Relaxed crystal structures

AuSb2 (C2/c), relaxed in r2SCAN:
{"group": "C2/c", "cell": {"a": 7.332, "b": 7.064, "c": 7.222, "beta": 117.44}, "sites": [["Au", "4c", 0.25, 0.25, 0], ["Sb", "8f", 0.22, 0.1074, 0.3412]]}

AgAs2 (C2/c), relaxed in r2SCAN:
{"group": "C2/c", "cell": {"a": 7.026, "b": 6.652, "c": 6.644, "beta": 122.56}, "sites": [["Ag", "4c", 0.25, 0.25, 0], ["As", "8f", 0.2054, 0.1208, 0.3477]]}

AgSb2 (C2/c), relaxed in r2SCAN:
{"group": "C2/c", "cell": {"a": 7.3, "b": 7.198, "c": 7.228, "beta": 118.28}, "sites": [["Ag", "4c", 0.25, 0.25, 0], ["Sb", "8f", 0.2221, 0.1096, 0.346]]}

CuAs2 (C2/c), relaxed in r2SCAN:
{"group": "C2/c", "cell": {"a": 6.561, "b": 6.237, "c": 6.269, "beta": 118.47}, "sites": [["Cu", "4c", 0.25, 0.25, 0], ["As", "8f", 0.2131, 0.1106, 0.3428]]}

AuBi2 (C2/c), relaxed in r2SCAN:
{"group": "C2/c", "cell": {"a": 7.438, "b": 7.37, "c": 7.456, "beta": 116.38}, "sites": [["Au", "4c", 0.25, 0.25, 0], ["Bi", "8f", 0.2288, 0.1028, 0.3421]]}
